Relaxed structures: Cmcm ZrSi(111) on Pmmn Cu3Al(001)

3 cells of ZrSi(111) on 4 of Cu3Al(001), with [3-1-2] along [100]; the film is strained by +4.5% and −0.6% in the plane and −0.5% along its normal. The learned potential PET-MAD placed the film on the substrate, for up to three pairs of terminations. DFT then relaxed up to 6 Å on each side of the interface, with the rest of the substrate held and the rest of the film rigid, and the same atoms of each slab alone.

The interface (24 Al, 72 Cu, 30 Si and 30 Zr atoms), relaxed in r2SCAN+rVV10:
156
Lattice="-8.3503 0 0 -4.1751 -10.1922 0 0 0 38.4" pbc="T T F"
Cu -10.44 -8.928 6.955
Cu -6.264 -8.928 6.955
Cu -10.44 -6.362 6.954
Cu -6.265 -6.362 6.954
Cu -6.264 -3.832 6.955
Cu -2.089 -3.832 6.955
Cu -6.265 -1.266 6.954
Cu -2.089 -1.266 6.954
Al -8.351 -7.644 7.477
Al -4.176 -7.644 7.477
Al -8.351 -2.547 7.477
Al -4.176 -2.547 7.477
Cu -8.35 -5.098 7.556
Cu -4.175 -5.098 7.556
Cu -4.175 -0.002 7.556
Cu 0 -0.002 7.556
Cu -10.438 -7.645 9.112
Cu -6.263 -7.645 9.112
Al -10.436 -5.096 9.098
Al -6.261 -5.096 9.098
Cu -6.263 -2.549 9.112
Cu -2.087 -2.549 9.112
Al -6.261 0 9.098
Al -2.086 0 9.098
Cu -8.35 -8.911 9.803
Cu -4.175 -8.911 9.803
Cu -8.351 -6.378 9.804
Cu -4.176 -6.378 9.804
Cu -8.35 -3.815 9.803
Cu -4.175 -3.815 9.803
Cu -8.351 -1.282 9.804
Cu -4.176 -1.282 9.804
Cu -10.438 -8.916 11.283
Cu -6.263 -8.916 11.283
Cu -10.438 -6.373 11.281
Cu -6.263 -6.373 11.281
Cu -6.263 -3.82 11.283
Cu -2.087 -3.82 11.283
Cu -6.263 -1.277 11.281
Cu -2.088 -1.277 11.281
Al -8.35 -7.644 12.025
Al -4.175 -7.644 12.025
Cu -8.35 -5.096 12.012
Cu -4.175 -5.096 12.012
Al -8.35 -2.548 12.025
Al -4.175 -2.548 12.025
Cu -4.175 0 12.012
Cu 0 0 12.012
Cu -10.438 -7.644 13.49
Cu -6.263 -7.644 13.49
Al -6.263 -5.096 13.478
Al -2.088 -5.096 13.478
Cu -6.263 -2.548 13.49
Cu -2.088 -2.548 13.49
Al -6.263 0 13.478
Al -2.088 0 13.478
Cu -8.357 -6.367 14.245
Cu -8.348 -3.847 14.226
Cu -4.175 -3.833 14.228
Cu -8.353 -1.272 14.221
Cu -4.179 -1.268 14.247
Cu -8.35 -8.914 14.26
Cu -4.177 -8.904 14.262
Cu -4.174 -6.36 14.277
Cu -10.45 -8.886 15.747
Cu -6.263 -8.903 15.723
Cu -10.441 -6.397 15.721
Cu -6.258 -6.382 15.733
Cu -6.244 -3.829 15.694
Cu -2.104 -3.83 15.691
Cu -2.079 -1.263 15.721
Cu -6.272 -1.248 15.696
Cu -4.183 -10.184 16.396
Al -8.35 -2.606 16.399
Al -4.145 -2.517 16.427
Cu -8.369 -10.181 16.461
Al -8.383 -7.64 16.475
Cu -8.303 -5.094 16.452
Cu -4.207 -5.102 16.497
Al -4.151 -7.622 16.56
Al -10.407 -5.118 17.837
Cu -6.224 -2.545 17.848
Al -10.453 -10.145 18.007
Cu -6.278 -7.615 17.97
Cu -2.027 -2.543 18.009
Al -2.111 -0.041 17.988
Al -6.243 -5.02 18.079
Cu -10.478 -7.615 18.337
Cu -8.236 -1.336 18.435
Cu -8.339 -8.952 18.65
Cu -4.009 -3.733 18.577
Cu -4.275 -8.987 18.656
Cu -8.302 -6.306 18.652
Cu -4.231 -1.232 18.713
Cu -8.354 -3.82 18.906
Cu -4.273 -6.394 18.953
Si -8.952 -7.571 20.447
Si -0.578 -0.662 20.445
Si -4.775 -4.291 20.558
Zr -6.38 -2.027 20.581
Zr -6.36 -8.691 20.652
Zr -10.523 -5.334 20.662
Si -8.87 -10.042 21.002
Zr -11.37 -8.768 21.067
Zr -7.226 -5.429 21.139
Zr -3.033 -2.081 21.059
Si -8.863 -3.183 21.183
Si -4.699 -6.578 21.301
Si -7.229 -9.927 22.913
Si -2.995 -6.507 22.986
Si -7.195 -3.121 22.952
Zr -8.858 -7.682 23.142
Zr -0.517 -0.883 23.118
Zr -4.681 -4.278 23.189
Zr -9.729 -4.316 23.637
Zr -5.562 -0.925 23.602
Zr -5.578 -7.731 23.65
Si -11.418 -8.898 23.796
Si -7.252 -5.49 23.835
Si -3.067 -2.085 23.792
Si -9.695 -8.814 25.498
Si -5.52 -5.416 25.498
Si -1.345 -2.019 25.498
Zr -7.207 -9.979 25.669
Zr -3.032 -6.581 25.669
Zr -7.207 -3.184 25.669
Zr -12.257 -10.011 26.199
Zr -8.082 -6.614 26.199
Zr -3.907 -3.216 26.199
Si -5.591 -7.777 26.37
Si -9.766 -4.38 26.37
Si -5.591 -0.982 26.37
Si -3.871 -7.674 28.039
Si -8.046 -4.276 28.039
Si -3.871 -0.879 28.039
Zr -9.74 -8.855 28.226
Zr -5.565 -5.458 28.226
Zr -1.39 -2.061 28.226
Zr -6.45 -8.88 28.739
Zr -2.275 -5.482 28.739
Zr -6.45 -2.085 28.739
Si -12.289 -10.041 28.904
Si -8.114 -6.644 28.904
Si -3.939 -3.247 28.904
Zr -3.963 -7.744 30.707
Zr -8.138 -4.346 30.707
Zr -3.963 -0.949 30.707
Si -10.632 -9.986 30.791
Si -6.457 -6.588 30.791
Si -2.281 -3.191 30.791
Zr -9.002 -7.74 31.163
Zr -4.827 -4.343 31.163
Zr -0.652 -0.946 31.163
Si -6.508 -9.006 31.528
Si -2.332 -5.609 31.528
Si -6.508 -2.211 31.528

The strained slab of Cmcm ZrSi(111) alone (30 Si and 30 Zr atoms), relaxed in r2SCAN+rVV10:
60
Lattice="-8.3503 0 0 -4.1751 -10.1922 0 0 0 25.6" pbc="T T F"
Si -8.843 -7.54 7.21
Si -4.668 -4.143 7.21
Si -0.493 -0.746 7.21
Zr -6.362 -8.805 7.556
Zr -10.537 -5.407 7.556
Zr -6.362 -2.01 7.556
Si -8.913 -9.966 7.91
Si -4.738 -6.568 7.91
Si -8.913 -3.171 7.91
Zr -11.39 -8.784 8.026
Zr -7.215 -5.387 8.026
Zr -3.04 -1.989 8.026
Si -7.245 -9.902 9.824
Si -3.07 -6.505 9.824
Si -7.245 -3.107 9.824
Zr -8.905 -7.657 9.995
Zr -4.73 -4.26 9.995
Zr -0.555 -0.862 9.995
Zr -5.605 -7.691 10.49
Zr -9.78 -4.294 10.49
Zr -5.605 -0.897 10.49
Si -11.471 -8.868 10.697
Si -7.296 -5.471 10.697
Si -3.121 -2.074 10.697
Si -9.735 -8.775 12.365
Si -5.56 -5.377 12.365
Si -1.385 -1.98 12.365
Zr -7.246 -9.94 12.536
Zr -3.071 -6.542 12.536
Zr -7.246 -3.145 12.536
Zr -12.297 -9.972 13.066
Zr -8.121 -6.575 13.066
Zr -3.946 -3.177 13.066
Si -5.631 -7.738 13.237
Si -9.806 -4.341 13.237
Si -5.631 -0.943 13.237
Si -3.91 -7.635 14.906
Si -8.085 -4.237 14.906
Si -3.91 -0.84 14.906
Zr -9.78 -8.816 15.094
Zr -5.605 -5.419 15.094
Zr -1.43 -2.022 15.094
Zr -6.489 -8.841 15.606
Zr -2.314 -5.443 15.606
Zr -6.489 -2.046 15.606
Si -12.329 -10.002 15.772
Si -8.154 -6.605 15.772
Si -3.978 -3.208 15.772
Zr -4.003 -7.705 17.574
Zr -8.178 -4.307 17.574
Zr -4.003 -0.91 17.574
Si -10.672 -9.947 17.658
Si -6.496 -6.549 17.658
Si -2.321 -3.152 17.658
Zr -9.042 -7.702 18.03
Zr -4.867 -4.304 18.03
Zr -0.692 -0.907 18.03
Si -6.547 -8.967 18.395
Si -2.372 -5.57 18.395
Si -6.547 -2.172 18.395

The interface (24 Al, 72 Cu, 30 Si and 30 Zr atoms), relaxed in r2SCAN+rVV10:
156
Lattice="-8.3503 0 0 -4.1751 -10.1922 0 0 0 38.4" pbc="T T F"
Al -6.263 -5.098 6.923
Al -2.088 -5.098 6.923
Al -6.263 -0.002 6.923
Al -2.088 -0.002 6.923
Cu -10.436 -7.647 6.968
Cu -6.261 -7.647 6.968
Cu -6.261 -2.551 6.968
Cu -2.086 -2.551 6.968
Cu -8.35 -8.917 7.569
Cu -4.175 -8.917 7.569
Cu -8.349 -6.378 7.569
Cu -4.174 -6.378 7.569
Cu -8.35 -3.821 7.569
Cu -4.175 -3.821 7.569
Cu -8.349 -1.282 7.569
Cu -4.174 -1.282 7.569
Cu -10.439 -8.919 9.115
Cu -6.264 -8.919 9.115
Cu -10.437 -6.372 9.115
Cu -6.262 -6.372 9.115
Cu -6.264 -3.823 9.115
Cu -2.089 -3.823 9.115
Cu -6.262 -1.275 9.115
Cu -2.087 -1.275 9.115
Al -8.351 -7.644 9.823
Al -4.176 -7.644 9.823
Cu -8.351 -5.097 9.8
Cu -4.176 -5.097 9.8
Al -8.351 -2.548 9.823
Al -4.176 -2.548 9.823
Cu -4.176 -0.001 9.8
Cu 0 -0.001 9.8
Cu -10.438 -7.646 11.305
Cu -6.263 -7.646 11.305
Al -6.263 -5.096 11.308
Al -2.088 -5.096 11.308
Cu -6.263 -2.55 11.305
Cu -2.087 -2.55 11.305
Al -6.263 0 11.308
Al -2.088 0 11.308
Cu -8.35 -8.922 12.04
Cu -4.175 -8.922 12.04
Cu -8.35 -6.366 12.04
Cu -4.175 -6.366 12.04
Cu -8.35 -3.826 12.04
Cu -4.175 -3.826 12.04
Cu -8.35 -1.27 12.04
Cu -4.175 -1.27 12.04
Cu -10.438 -8.914 13.49
Cu -6.263 -8.914 13.49
Cu -10.438 -6.374 13.49
Cu -6.263 -6.374 13.49
Cu -6.263 -3.818 13.49
Cu -2.088 -3.818 13.49
Cu -6.263 -1.278 13.49
Cu -2.088 -1.278 13.49
Cu -4.182 -10.19 14.212
Cu -8.354 -5.092 14.229
Al -8.353 -2.564 14.232
Al -4.172 -2.558 14.23
Cu -4.178 -0.002 14.234
Al -8.352 -7.64 14.266
Al -4.178 -7.621 14.268
Cu -4.172 -5.087 14.256
Al -10.465 -10.171 15.716
Al -6.257 -10.187 15.738
Al -6.266 -5.097 15.742
Al -2.084 -5.086 15.733
Cu -6.244 -2.568 15.722
Cu -2.103 -2.556 15.726
Cu -10.452 -7.605 15.834
Cu -6.275 -7.642 15.781
Cu -8.37 -8.956 16.447
Cu -4.199 -8.914 16.405
Cu -8.388 -6.324 16.444
Cu -8.364 -1.321 16.403
Cu -4.149 -1.246 16.419
Cu -4.156 -6.308 16.519
Cu -8.303 -3.816 16.489
Cu -4.2 -3.838 16.522
Cu -6.223 -1.294 17.842
Cu -2.059 -3.827 17.89
Cu -6.276 -6.331 17.952
Cu -2.008 -1.277 18.01
Cu -6.278 -9.008 18.09
Cu -10.455 -8.87 18.054
Cu -6.219 -3.768 18.133
Cu -10.474 -6.327 18.309
Cu -8.216 -0.065 18.424
Al -8.322 -7.667 18.469
Al -4.006 -2.421 18.525
Al -4.28 -7.668 18.554
Cu -8.305 -5.061 18.669
Cu -8.428 -10.135 18.761
Al -8.338 -2.567 18.797
Cu -4.262 -5.111 18.942
Si -4.794 -9.689 20.435
Si -8.984 -6.346 20.476
Zr -2.195 -4.094 20.635
Si -4.833 -3.1 20.612
Zr -6.4 -0.815 20.591
Zr -6.405 -7.513 20.66
Si -8.898 -8.847 21.038
Zr -11.383 -7.597 21.096
Zr -7.267 -4.207 21.147
Zr -3.074 -0.886 21.096
Si -4.724 -5.408 21.276
Si -8.906 -1.966 21.273
Si -7.26 -8.725 22.935
Si -3.024 -5.302 22.983
Si -7.212 -1.915 22.981
Zr -4.725 -9.87 23.135
Zr -8.89 -6.474 23.165
Zr -4.704 -3.078 23.221
Zr -9.764 -9.913 23.622
Zr -5.604 -6.526 23.66
Zr -1.414 -3.118 23.665
Si -11.448 -7.692 23.819
Si -3.098 -0.881 23.826
Si -7.279 -4.29 23.851
Si -9.726 -7.613 25.518
Si -5.551 -4.216 25.518
Si -1.376 -0.818 25.518
Zr -7.237 -8.778 25.689
Zr -3.062 -5.381 25.689
Zr -7.237 -1.983 25.689
Zr -3.937 -8.81 26.219
Zr -8.113 -5.413 26.219
Zr -3.937 -2.016 26.219
Si -9.797 -9.974 26.39
Si -5.622 -6.577 26.39
Si -1.447 -3.179 26.39
Si -8.077 -9.871 28.059
Si -3.901 -6.473 28.059
Si -8.077 -3.076 28.059
Zr -9.771 -7.655 28.246
Zr -5.596 -4.258 28.246
Zr -1.421 -0.86 28.246
Zr -6.48 -7.679 28.759
Zr -2.305 -4.282 28.759
Zr -6.481 -0.884 28.759
Si -3.97 -8.841 28.924
Si -8.145 -5.444 28.924
Si -3.969 -2.046 28.924
Zr -8.169 -9.941 30.727
Zr -3.994 -6.543 30.727
Zr -8.169 -3.146 30.727
Si -10.663 -8.785 30.811
Si -6.487 -5.388 30.811
Si -2.312 -1.99 30.811
Zr -4.858 -9.937 31.183
Zr -9.033 -6.54 31.183
Zr -4.858 -3.143 31.183
Si -6.538 -7.806 31.548
Si -2.363 -4.408 31.548
Si -6.538 -1.011 31.548
